Relaxed surfaces of KSn8Ta6Sr4Ti2Ru16 (I4/mmm)

Miller indices refer to the conventional cell with roughly a = 4.4 Å, c = 75.7 Å. A slab's termination, or an adsorbate's site, needn't be the most stable one. Unless it was free, the lattice is the bulk crystal's, which may come from another functional.

A (001) slab (1 K, 16 Ru, 8 Sn, 4 Sr, 6 Ta and 2 Ti atoms), relaxed in r2SCAN+rVV10 with the first 28 atoms held:
37
Lattice="4.4403 0 0 0 4.4403 0 0 0 50.2048" pbc="T T F"
Ru 2.22 0 13.475
Ru 0 2.22 13.475
Ta 0 0 14.884
Sn 2.22 2.22 14.942
Ru 2.22 0 16.619
Ru 0 2.22 16.619
Ta 0 0 18.122
Ti 2.22 2.22 18.121
Ru 2.22 0 19.607
Ru 0 2.22 19.607
Sn 2.22 2.22 21.294
Ta 0 0 21.369
Ru 2.22 0 22.75
Ru 0 2.22 22.75
Sn 0 0 24.435
Sr 2.22 2.22 25.271
Sr 0 0 28.184
Sn 2.22 2.22 29.019
Ru 2.22 0 30.705
Ru 0 2.22 30.705
Ta 2.22 2.22 32.086
Sn 0 0 32.161
Ru 2.22 0 33.847
Ru 0 2.22 33.847
Ti 0 0 35.333
Ta 2.22 2.22 35.333
Ru 2.22 0 36.836
Ru 0 2.22 36.836
K 0 0 7.799
Sr 2.22 2.22 11.009
Sn 0 0 11.814
Sn 0 0 38.512
Ta 2.22 2.22 38.58
Ru 2.22 0 39.974
Ru 0 2.22 39.974
Sn 2.22 2.22 41.645
Sr 0 0 42.492

A (101) slab (3 K, 48 Ru, 24 Sn, 12 Sr, 18 Ta and 6 Ti atoms), relaxed in r2SCAN+rVV10:
111
Lattice="4.4403 0 0 -2.2201 37.9598 0 0 0 28.4779" pbc="T T F"
Sr 2.221 4.162 7.025
Sn 2.221 7.536 7.479
Ru 0 6.088 7.762
Sn 2.221 13.466 7.971
Ru 0 8.957 8.144
Ti 2.221 10.46 8.106
Sr 2.22 16.996 8.134
Ru 0 11.934 8.385
Ru 0 14.843 8.487
Sn 2.22 21.547 8.468
Ru 0 22.919 9.066
Ta 2.22 24.33 9.163
K 2.22 37.286 9.222
Ta 2.22 27.383 9.41
Sn 2.22 33.297 9.446
Ru 0 25.901 9.465
Sn 0 4.058 9.567
Ru 0 28.837 9.714
Ta 2.22 30.433 9.68
Ru 2.221 5.694 9.783
Ru 0 31.84 9.8
Ta 0 7.093 9.976
Ru 2.221 8.789 10.157
Ta 0 10.278 10.267
Ru 2.221 11.752 10.397
Ta 0 13.471 10.493
Ru 2.221 14.854 10.534
Sn 0 16.545 10.601
Sr 0 20.208 10.754
Ru 2.22 22.655 11.16
Sn 0 24.059 11.426
Ru 2.22 25.722 11.532
Ti 0 27.201 11.614
Sr 2.221 2.999 11.803
Ru 2.22 28.677 11.78
Ru 2.22 31.765 11.926
Sr 0 34.145 11.93
Sn 0 30.334 11.951
Ru 0.001 5.402 12.078
Sn 2.221 6.89 12.163
Ru 0 8.575 12.358
Ti 2.221 10.09 12.432
Ru 0 11.593 12.61
Sn 2.221 13.282 12.691
Ru 0 14.75 12.846
Sr 2.221 17.14 12.985
Sn 2.22 20.727 13.212
Ru 0 22.381 13.437
Ta 2.22 23.781 13.578
Ru 0 25.518 13.739
Ta 2.22 27.016 13.846
Ru 0 28.515 13.991
Ta 2.22 30.254 14.118
Sn 0 3.576 14.206
Ru 0 31.672 14.214
K 2.22 37.44 14.239
Ru 2.221 5.249 14.264
Sn 2.22 33.345 14.272
Ta 0 6.667 14.359
Ru 2.221 8.406 14.487
Ta 0 9.905 14.632
Ru 2.221 11.403 14.739
Ta 0 13.14 14.9
Ru 2.221 14.54 15.04
Sn 0.001 16.194 15.266
Sr 0 19.781 15.493
Ru 2.22 22.171 15.632
Sn 0 23.639 15.787
Ru 2.22 25.328 15.868
Ti 0 26.831 16.046
Ru 2.22 28.346 16.12
Sn -0.001 30.031 16.315
Ru 2.22 31.519 16.4
Sr 2.22 2.776 16.547
Sn 2.221 6.587 16.527
Ru 0 5.156 16.552
Ru 0 8.244 16.698
Sr 0 33.922 16.675
Ti 2.221 9.72 16.864
Ru 0 11.199 16.946
Sn 2.221 12.862 17.052
Ru 0 14.266 17.318
Sr 2.221 16.713 17.724
Sn 2.22 20.376 17.877
Ru 0 22.067 17.944
Ta 2.22 23.45 17.985
Ru 0 25.169 18.081
Ta 2.22 26.643 18.211
Ru 0 28.132 18.321
Ta 2.22 29.828 18.502
Ru 2.22 5.081 18.678
Ru 0 31.227 18.695
Ta 0 6.489 18.798
Ru 2.221 8.084 18.764
Sn 2.22 32.863 18.911
Sn 0 3.624 19.032
Ru 2.221 11.02 19.013
Ta 0 9.538 19.068
Ta 0 12.591 19.315
K 2.22 37.595 19.256
Ru 2.221 14.002 19.412
Sn 0 15.374 20.01
Ru 2.22 22.078 19.991
Ru 2.22 24.987 20.093
Sr 0 19.925 20.344
Ru 2.22 27.964 20.334
Ti 0 26.461 20.372
Sn 0 23.455 20.507
Ru 2.22 30.833 20.715
Sn 0 29.385 20.999
Sr 0 32.759 21.453

A (100) slab (5 K, 80 Ru, 40 Sn, 20 Sr, 30 Ta and 10 Ti atoms), relaxed in r2SCAN+rVV10 with the first 37 atoms held:
185
Lattice="4.4403 0 0 0 75.7897 0 0 0 24.4406" pbc="T T F"
K 0 0 12.22
Sn 0 4.034 12.22
Ru 2.22 5.695 12.22
Ta 0 7.104 12.22
Ru 2.22 8.839 12.22
Ta 0 10.342 12.22
Ru 2.22 11.827 12.22
Ta 0 13.589 12.22
Ru 2.22 14.97 12.22
Sn 0 16.655 12.22
Sr 0 20.404 12.22
Ru 2.22 22.925 12.22
Sn 0 24.381 12.22
Ru 2.22 26.067 12.22
Ti 0 27.553 12.22
Ru 2.22 29.056 12.22
Sn 0 30.733 12.22
Ru 2.22 32.2 12.22
Sr 0 34.645 12.22
Sr 0 41.145 12.22
Ru 2.22 43.59 12.22
Sn 0 45.057 12.22
Ru 2.22 46.733 12.22
Ti 0 48.236 12.22
Ru 2.22 49.722 12.22
Sn 0 51.409 12.22
Ru 2.22 52.865 12.22
Sr 0 55.386 12.22
Sn 0 59.134 12.22
Ru 2.22 60.82 12.22
Ta 0 62.201 12.22
Ru 2.22 63.962 12.22
Ta 0 65.447 12.22
Ru 2.22 66.951 12.22
Ta 0 68.686 12.22
Ru 2.22 70.095 12.22
Sn 0 71.756 12.22
K 0 0 7.137
Sr 0 33.921 7.313
Sr 0 41.868 7.313
Sn 0 4.427 7.376
Sn 0 16.268 7.38
Sr 0 21.004 7.409
Sr 0 54.785 7.409
Sn 0 59.521 7.38
Sn 0 71.362 7.376
Sn 0 24.53 7.502
Sn 0 30.515 7.487
Sn 0 45.275 7.487
Sn 0 51.26 7.502
Ru 2.22 5.85 7.818
Ta 0 7.271 7.805
Ta 0 10.349 7.766
Ta 0 13.428 7.803
Ru 2.22 14.85 7.83
Ru 2.22 60.94 7.83
Ta 0 62.362 7.803
Ta 0 65.441 7.766
Ta 0 68.519 7.805
Ru 2.22 69.939 7.818
Ru 2.22 8.867 7.948
Ru 2.22 11.828 7.946
Ru 2.22 23.11 7.914
Ti 0 27.533 7.858
Ru 2.22 31.941 7.9
Ru 2.22 43.848 7.9
Ti 0 48.256 7.858
Ru 2.22 52.679 7.914
Ru 2.22 63.962 7.946
Ru 2.22 66.923 7.948
Ru 2.22 26.039 8.006
Ru 2.22 29.035 8.006
Ru 2.22 46.754 8.006
Ru 2.22 49.751 8.006
K 2.22 37.895 9.563
Sr 2.22 3.368 9.802
Sr 2.22 17.421 9.791
Sr 2.22 58.368 9.791
Sr 2.22 72.422 9.802
Sn 2.22 21.258 9.905
Ru 0 32.138 9.947
Sn 2.22 33.803 9.884
Sn 2.22 41.986 9.884
Ru 0 43.651 9.947
Sn 2.22 54.532 9.905
Ru 0 5.759 9.954
Ru 0 8.86 10.019
Ti 2.22 10.343 9.969
Ru 0 11.825 10.02
Ru 0 14.927 9.956
Ru 0 22.961 9.959
Ta 2.22 24.352 10.004
Ru 0 26.064 10.025
Ta 2.22 27.544 10.022
Ru 0 29.034 10.026
Ta 2.22 30.727 10.008
Ta 2.22 45.062 10.008
Ru 0 46.755 10.026
Ta 2.22 48.246 10.022
Ru 0 49.725 10.025
Ta 2.22 51.438 10.004
Ru 0 52.829 9.959
Ru 0 60.862 9.956
Ru 0 63.965 10.02
Ti 2.22 65.446 9.969
Ru 0 66.93 10.019
Ru 0 70.03 9.954
Sn 2.22 7.192 10.057
Sn 2.22 13.492 10.057
Sn 2.22 62.297 10.057
Sn 2.22 68.598 10.057
Sn 2.22 7.192 14.383
Ru 0 8.86 14.421
Ru 0 11.825 14.42
Sn 2.22 13.492 14.383
Ta 2.22 24.352 14.437
Ru 0 26.064 14.416
Ta 2.22 27.544 14.418
Ru 0 29.034 14.414
Ta 2.22 30.727 14.433
Ta 2.22 45.062 14.433
Ru 0 46.755 14.414
Ta 2.22 48.246 14.418
Ru 0 49.725 14.416
Ta 2.22 51.438 14.437
Sn 2.22 62.297 14.383
Ru 0 63.965 14.42
Ru 0 66.93 14.421
Sn 2.22 68.598 14.383
Ru 0 5.759 14.486
Ti 2.22 10.343 14.472
Ru 0 14.927 14.484
Sn 2.22 21.258 14.535
Ru 0 22.961 14.482
Ru 0 32.138 14.493
Ru 0 43.651 14.493
Ru 0 52.829 14.482
Sn 2.22 54.532 14.535
Ru 0 60.862 14.484
Ti 2.22 65.446 14.472
Ru 0 70.03 14.486
Sr 2.22 3.368 14.638
Sr 2.22 17.421 14.649
Sn 2.22 33.803 14.556
Sn 2.22 41.986 14.556
Sr 2.22 58.368 14.649
Sr 2.22 72.422 14.638
K 2.22 37.895 14.877
Ru 2.22 26.039 16.434
Ru 2.22 29.035 16.435
Ru 2.22 46.754 16.435
Ru 2.22 49.751 16.434
Ru 2.22 8.867 16.492
Ru 2.22 11.828 16.494
Ru 2.22 23.11 16.527
Ru 2.22 31.941 16.541
Ru 2.22 43.848 16.541
Ru 2.22 52.679 16.527
Ru 2.22 63.962 16.494
Ru 2.22 66.923 16.492
Ru 2.22 5.85 16.623
Ta 0 7.271 16.636
Ta 0 13.428 16.637
Ru 2.22 14.85 16.61
Ti 0 27.533 16.582
Ti 0 48.256 16.582
Ru 2.22 60.94 16.61
Ta 0 62.362 16.637
Ta 0 68.519 16.636
Ru 2.22 69.939 16.623
Ta 0 10.349 16.674
Ta 0 65.441 16.674
Sn 0 24.53 16.939
Sn 0 51.26 16.939
Sr 0 21.004 17.031
Sn 0 30.515 16.954
Sn 0 45.275 16.954
Sr 0 54.785 17.031
Sn 0 4.427 17.065
Sn 0 16.268 17.06
Sr 0 33.921 17.128
Sr 0 41.868 17.128
Sn 0 59.521 17.06
Sn 0 71.362 17.065
K 0 0 17.304

A (102) slab (5 K, 80 Ru, 40 Sn, 20 Sr, 30 Ta and 10 Ti atoms), relaxed in r2SCAN+rVV10 with the first 75 atoms held:
185
Lattice="4.4403 0 0 0 76.3082 0 0 0 28.0339" pbc="T T F"
K 0 75.275 11.812
Sr 2.22 57.644 11.981
Sn 2.22 20.32 12.079
Sr 0 40.349 12.19
Sn 0 2.973 12.281
Ru 0 21.994 12.275
Ru 0 60.148 12.275
Ta 2.22 23.366 12.435
Sn 2.22 61.594 12.444
Ru 2.22 4.623 12.475
Ru 2.22 42.777 12.475
Ta 0 6.022 12.639
Ru 0 25.115 12.64
Sn 0 44.234 12.645
Ru 0 63.269 12.64
Ru 2.22 7.745 12.84
Ta 2.22 26.59 12.813
Ru 2.22 45.899 12.84
Ti 2.22 64.745 12.813
Ta 0 9.238 13.015
Ru 0 28.084 12.988
Ti 0 47.392 13.015
Ru 0 66.238 12.988
Ru 2.22 10.714 13.188
Ta 2.22 29.807 13.19
Ru 2.22 48.868 13.188
Sn 2.22 67.903 13.183
Ta 0 12.463 13.393
Ru 0 31.206 13.354
Sn 0 50.543 13.385
Ru 0 69.36 13.354
Sn 2.22 32.856 13.548
Ru 2.22 13.835 13.554
Ru 2.22 51.989 13.554
Sr 2.22 71.788 13.639
Sn 0 15.509 13.75
Sr 0 54.493 13.847
K 2.22 36.862 14.017
Sr 0 19.232 14.186
Sn 0 58.216 14.284
Sr 2.22 1.936 14.395
Ru 2.22 21.736 14.48
Sn 2.22 40.868 14.486
Ru 2.22 59.89 14.48
Sn 0 23.182 14.649
Ta 0 61.261 14.641
Ru 0 4.364 14.68
Ru 0 42.518 14.68
Ru 2.22 24.857 14.846
Ta 2.22 43.918 14.844
Ru 2.22 63.011 14.846
Sn 2.22 5.821 14.85
Ru 0 7.487 15.046
Ti 0 26.333 15.018
Ru 0 45.641 15.046
Ta 0 64.486 15.018
Ti 2.22 8.979 15.22
Ru 2.22 27.825 15.193
Ta 2.22 47.134 15.221
Ru 2.22 65.979 15.193
Ru 0 10.455 15.393
Sn 0 29.491 15.389
Ru 0 48.609 15.393
Ta 0 67.703 15.395
Sn 2.22 12.13 15.59
Ru 2.22 30.948 15.559
Ta 2.22 50.359 15.598
Ru 2.22 69.102 15.559
Ru 0 13.576 15.759
Sr 0 33.376 15.844
Ru 0 51.73 15.759
Sn 0 70.752 15.753
Sn 2.22 53.404 15.955
Sr 2.22 16.08 16.052
K 0 74.758 16.222
Sn 0 4.07 7.429
Sr 0 41.687 7.369
Sn 0 45.024 7.966
Ru 2.22 5.361 8.096
Ru 2.22 43.561 8.206
Ta 0 6.777 8.281
Ru 2.22 8.317 8.609
Ta 0 9.812 8.598
Ru 2.22 46.425 8.658
Ti 0 47.931 8.69
Sn 0 50.955 8.684
Ru 2.22 11.248 8.949
Sn 0 15.73 8.917
Ta 0 12.859 8.989
Ru 2.22 49.395 9.008
Sr 0 54.484 9.024
Ru 2.22 14.261 9.192
K 2.22 37.8 9.211
Ru 2.22 52.317 9.258
Sr 0 20.315 9.551
Sn 0 59.087 9.614
Sr 2.22 2.724 9.744
Sn 0 23.851 10.002
Sn 2.22 41.481 9.959
Ru 2.22 60.468 10.131
Ru 0 4.982 10.227
Ru 2.22 22.375 10.247
Ru 0 43.119 10.216
Ta 0 61.909 10.276
Ta 2.22 44.512 10.447
Sn 2.22 6.382 10.499
Ru 2.22 25.32 10.647
Ru 2.22 63.515 10.592
Ta 0 65.01 10.6
Ru 0 8.044 10.665
Ti 0 26.837 10.674
Sn 0 29.89 10.707
Ru 0 46.184 10.665
Ti 2.22 9.524 10.787
Ta 2.22 47.664 10.841
Ru 2.22 66.468 10.941
Ru 0 10.983 11.01
Ru 2.22 28.324 10.996
Sr 0 33.39 11.031
Ru 0 49.131 11.009
Ta 0 68.102 11.005
Sn 0 71.003 11.018
Sn 2.22 12.634 11.236
Ta 2.22 50.832 11.184
Ru 2.22 69.542 11.194
Ru 0 14.065 11.306
Ru 2.22 31.275 11.291
Ru 0 52.217 11.303
Sr 2.22 16.562 11.443
Sn 2.22 53.917 11.456
Sn 2.22 19.807 16.578
Sr 2.22 57.162 16.591
Ru 0 21.507 16.731
Ru 2.22 42.449 16.742
Ru 0 59.659 16.728
Ru 2.22 4.183 16.84
Ta 2.22 22.892 16.85
Sn 2.22 61.09 16.798
Sn 0 2.721 17.016
Ta 0 5.623 17.029
Ru 0 24.593 17.025
Sr 0 40.334 17.003
Ru 2.22 45.401 17.037
Ru 0 62.741 17.024
Ru 2.22 7.256 17.093
Ta 2.22 26.061 17.193
Ti 2.22 64.201 17.247
Sn 0 43.834 17.326
Ta 0 8.714 17.434
Ru 2.22 10.21 17.441
Ru 0 27.54 17.369
Ti 0 46.888 17.36
Ru 2.22 48.405 17.387
Ru 0 65.681 17.368
Sn 2.22 67.342 17.535
Ta 2.22 29.213 17.587
Ta 0 11.816 17.758
Ru 0 30.605 17.818
Ru 2.22 51.349 17.787
Ru 0 68.743 17.807
Ru 2.22 13.257 17.903
Sn 0 49.873 18.031
Sn 2.22 32.243 18.075
Sr 2.22 71 18.29
Sn 0 14.637 18.42
Sr 0 53.409 18.483
Ru 2.22 21.408 18.776
K 2.22 35.924 18.823
Ru 2.22 59.464 18.842
Sr 0 19.241 19.01
Ru 2.22 24.33 19.026
Ta 0 60.866 19.045
Sn 0 57.994 19.117
Ru 2.22 62.477 19.085
Ti 0 25.794 19.344
Sn 0 22.769 19.35
Ru 2.22 27.3 19.376
Ta 0 63.913 19.436
Ru 2.22 65.408 19.425
Ru 2.22 30.163 19.828
Ta 0 66.947 19.753
Ru 2.22 68.363 19.938
Sn 0 28.701 20.068
Sn 0 69.655 20.605
Sr 0 32.038 20.665

A (103) slab (3 K, 48 Ru, 24 Sn, 12 Sr, 18 Ta and 6 Ti atoms), relaxed in r2SCAN+rVV10 with the first 65 atoms held:
111
Lattice="4.4403 0 0 -2.2201 38.4757 0 0 0 31.6565" pbc="T T F"
Ru 2.22 28.618 12.112
Sn 0 3.204 12.153
Sr 2.22 16.843 12.296
Ru 2.22 4.84 12.441
Sn 0 30.269 12.402
Ta 0 6.228 12.685
Ru 2.22 31.714 12.656
Sn 2.22 20.534 12.945
Ru 2.22 7.936 12.985
Sr 0 34.122 13.079
Ta 0 9.417 13.245
Ru 0 22.194 13.237
Ru 2.22 10.88 13.502
Ta 2.22 23.555 13.476
Ta 0 12.615 13.807
Ru 0 25.289 13.781
Ru 2.22 13.975 14.046
Ta 2.22 26.752 14.038
Sr 2.22 2.048 14.204
Sn 0 15.635 14.338
Ru 0 28.233 14.298
Ru 0 4.456 14.627
Ta 2.22 29.942 14.599
Ru 0 31.33 14.842
Sn 2.22 5.901 14.881
Sr 0 19.327 14.987
Sn 2.22 32.966 15.13
Ru 0 7.552 15.172
Ti 2.22 9.032 15.432
Ru 2.22 21.81 15.423
Ru 0 10.496 15.689
Sn 0 23.244 15.676
K 2.22 36.938 15.828
Sn 2.22 12.157 15.981
Ru 2.22 24.905 15.967
Ru 0 13.591 16.233
Ti 0 26.369 16.225
Sn 0 2.435 16.527
Ru 2.22 27.849 16.485
Sr 2.22 16.074 16.669
Ru 2.22 4.072 16.814
Sn 0 29.5 16.775
Ru 2.22 30.945 17.029
Ta 0 5.459 17.058
Sn 2.22 19.766 17.318
Ru 2.22 7.168 17.358
Sr 0 33.353 17.452
Ta 0 8.649 17.619
Ru 0 21.426 17.61
Ta 2.22 22.786 17.849
Ru 2.22 10.112 17.876
Ta 0 11.847 18.181
Ru 0 24.521 18.154
Ru 2.22 13.207 18.42
Ta 2.22 25.984 18.411
Sr 2.22 1.279 18.577
Sn 0 14.867 18.711
Ru 0 27.465 18.671
Ru 0 3.687 19.001
Ta 2.22 29.173 18.972
Ru 0 30.561 19.216
Sn 2.22 5.132 19.255
Sr 0 18.559 19.36
Ru 0 6.783 19.545
Sn 2.22 32.197 19.503
Sn 0 4.607 7.365
Ru 2.22 5.858 8.105
Ta 0 7.259 8.377
Ru 2.22 8.774 8.796
Ta 0 10.274 8.869
Ru 2.22 11.686 9.303
Ta 0 13.305 9.438
Sr 2.22 3.137 9.601
Sn 0 16.184 9.627
Ru 2.22 14.691 9.762
Ru 0 5.34 10.209
Sr 0 20.666 10.435
Sn 2.22 6.719 10.569
Ru 0 8.37 10.83
Ti 2.22 9.845 11.035
Sn 0 24.189 11.061
Ru 2.22 22.704 11.235
Ru 0 11.286 11.344
K 2.22 37.919 11.32
Sn 2.22 12.916 11.67
Ru 0 14.348 11.828
Ru 2.22 25.617 11.803
Ti 0 27.127 11.879
Ti 2.22 8.274 19.777
Ru 2.22 21.053 19.828
Ru 0 9.784 19.854
Sn 0 22.485 19.987
Ru 2.22 24.115 20.313
K 2.22 35.958 20.336
Ru 0 12.697 20.421
Sn 2.22 11.212 20.595
Ti 0 25.557 20.622
Ru 2.22 27.031 20.826
Sn 0 28.682 21.088
Sr 2.22 14.735 21.222
Ru 2.22 30.061 21.447
Ru 0 20.71 21.895
Sn 2.22 19.218 22.03
Sr 0 32.264 22.056
Ta 2.22 22.096 22.218
Ru 0 23.716 22.354
Ta 2.22 25.128 22.788
Ru 0 26.627 22.861
Ta 2.22 28.143 23.28
Ru 0 29.543 23.552
Sn 2.22 30.794 24.292

A (103) slab (5 K, 80 Ru, 40 Sn, 20 Sr, 30 Ta and 10 Ti atoms), relaxed in r2SCAN+rVV10 with the first 65 atoms held:
185
Lattice="4.4403 0 0 -2.2201 38.4757 0 0 0 40.403" pbc="T T F"
Sn 0 2.435 16.527
Ru 2.22 27.849 16.485
Sr 2.22 16.074 16.669
Ru 2.22 4.072 16.814
Sn 0 29.5 16.775
Ru 2.22 30.945 17.029
Ta 0 5.459 17.058
Sn 2.22 19.766 17.318
Ru 2.22 7.168 17.358
Sr 0 33.353 17.452
Ta 0 8.649 17.619
Ru 0 21.426 17.61
Ta 2.22 22.786 17.849
Ru 2.22 10.112 17.876
Ta 0 11.847 18.181
Ru 0 24.521 18.154
Ru 2.22 13.207 18.42
Ta 2.22 25.984 18.411
Sr 2.22 1.279 18.577
Sn 0 14.867 18.711
Ru 0 27.465 18.671
Ru 0 3.687 19.001
Ta 2.22 29.173 18.972
Ru 0 30.561 19.216
Sn 2.22 5.132 19.255
Sr 0 18.559 19.36
Ru 0 6.783 19.545
Sn 2.22 32.197 19.503
Ti 2.22 8.264 19.805
Ru 2.22 21.042 19.797
Sn 0 22.476 20.049
Ru 0 9.727 20.062
K 2.22 36.17 20.201
Ru 2.22 24.136 20.341
Sn 2.22 11.388 20.354
Ru 0 12.822 20.606
Ti 0 25.6 20.598
Sn 0 1.667 20.9
Ru 2.22 27.08 20.858
Sr 2.22 15.305 21.043
Sn 0 28.732 21.148
Ru 2.22 3.303 21.187
Ta 0 4.69 21.431
Ru 2.22 30.177 21.402
Ru 2.22 6.399 21.732
Sn 2.22 18.997 21.692
Sr 0 32.584 21.826
Ta 0 7.88 21.992
Ru 0 20.657 21.983
Ru 2.22 9.343 22.249
Ta 2.22 22.017 22.222
Ru 0 23.752 22.527
Ta 0 11.078 22.554
Ru 2.22 12.438 22.793
Ta 2.22 25.215 22.784
Sr 2.22 0.511 22.951
Ru 0 26.696 23.045
Sn 0 14.098 23.085
Ta 2.22 28.405 23.345
Ru 0 2.919 23.374
Sn 2.22 4.363 23.628
Ru 0 29.792 23.589
Sr 0 17.79 23.734
Ru 0 6.015 23.918
Sn 2.22 31.428 23.876
Sn 0 4.713 7.318
Ru 2.22 5.95 8.093
Ta 0 7.344 8.37
Ru 2.22 8.841 8.829
Ta 0 10.323 8.904
Ru 2.22 11.722 9.349
Ta 0 13.322 9.448
Sr 2.22 3.208 9.498
Sn 0 16.185 9.52
Ru 2.22 14.702 9.739
Ru 0 5.435 10.177
Sr 0 20.751 10.327
Sn 2.22 6.796 10.578
Ru 0 8.428 10.873
Sn 0 24.219 11.045
Ti 2.22 9.895 11.081
Ru 2.22 22.756 11.195
K 2.22 37.918 11.161
Ru 0 11.329 11.398
Sn 2.22 12.966 11.708
Ru 0 14.385 11.813
Ru 2.22 25.602 11.825
Ti 0 27.098 11.928
Sn 0 3.284 11.989
Sr 2.22 16.887 12.071
Sn 0 30.1 12.077
Ru 2.22 28.544 12.335
Ru 2.22 4.902 12.403
Sr 0 33.54 12.5
Ta 0 6.285 12.693
Ru 2.22 31.436 12.726
Sn 2.22 20.572 12.815
Ru 2.22 7.979 13.055
Ru 0 22.237 13.177
Ta 0 9.467 13.287
Ta 2.22 23.584 13.479
Ru 2.22 10.926 13.581
Ta 0 12.666 13.843
Ru 0 25.27 13.826
Sr 2.22 2.104 14.126
Ru 2.22 14.046 14.076
Ta 2.22 26.73 14.064
Sn 0 15.715 14.284
Ru 0 28.196 14.328
Ru 0 4.466 14.582
Ta 2.22 29.884 14.581
Ru 0 31.272 14.77
Sn 2.22 5.904 14.883
Sr 0 19.359 14.933
Sn 2.22 32.926 15.014
Ru 0 7.564 15.196
Ru 2.22 21.773 15.414
K 2.22 36.755 15.433
Ti 2.22 9.048 15.455
Ru 0 10.524 15.725
Sn 0 23.223 15.665
Sn 2.22 12.19 15.999
Ru 2.22 24.872 16.024
Ru 0 13.641 16.231
Ti 0 26.365 16.218
Ti 2.22 7.499 24.185
Ru 2.22 20.222 24.172
Ru 0 8.992 24.379
Sn 0 21.674 24.404
Sn 2.22 10.641 24.738
Ru 2.22 23.34 24.678
Ti 0 24.816 24.948
Ru 0 12.09 24.989
K 2.22 35.585 24.97
Ru 2.22 26.3 25.207
Sn 0 0.938 25.389
Sr 2.22 14.505 25.47
Sn 0 27.96 25.52
Ru 2.22 2.592 25.633
Ta 0 3.98 25.822
Ru 2.22 29.398 25.821
Ru 2.22 5.668 26.075
Sn 2.22 18.149 26.119
Ta 0 7.134 26.339
Ru 0 19.818 26.327
Sr 0 31.759 26.277
Ru 2.22 8.593 26.577
Ta 2.22 21.198 26.56
Ru 0 22.938 26.822
Ta 0 10.279 26.924
Ta 2.22 24.396 27.116
Ru 2.22 11.627 27.226
Ru 0 25.885 27.348
Sn 0 13.292 27.588
Ru 0 2.428 27.677
Ta 2.22 27.578 27.71
Sr 2.22 0.324 27.903
Ru 0 28.962 28
Ru 0 5.32 28.068
Sn 2.22 3.764 28.326
Sr 0 16.977 28.332
Sn 2.22 30.579 28.414
Ti 2.22 6.766 28.475
Ru 0 8.261 28.578
Ru 2.22 19.479 28.59
Sn 0 20.898 28.695
Ru 2.22 22.535 29.005
Ru 0 11.108 29.208
K 2.22 34.422 29.242
Ti 0 23.969 29.322
Sn 2.22 9.645 29.358
Ru 2.22 25.436 29.53
Sn 0 27.068 29.825
Sr 2.22 13.113 30.076
Ru 2.22 28.429 30.226
Ru 0 19.162 30.664
Sn 2.22 17.679 30.883
Sr 0 30.656 30.905
Ta 2.22 20.542 30.955
Ru 0 22.142 31.054
Ta 2.22 23.541 31.499
Ru 0 25.023 31.574
Ta 2.22 26.52 32.033
Ru 0 27.914 32.31
Sn 2.22 29.151 33.085
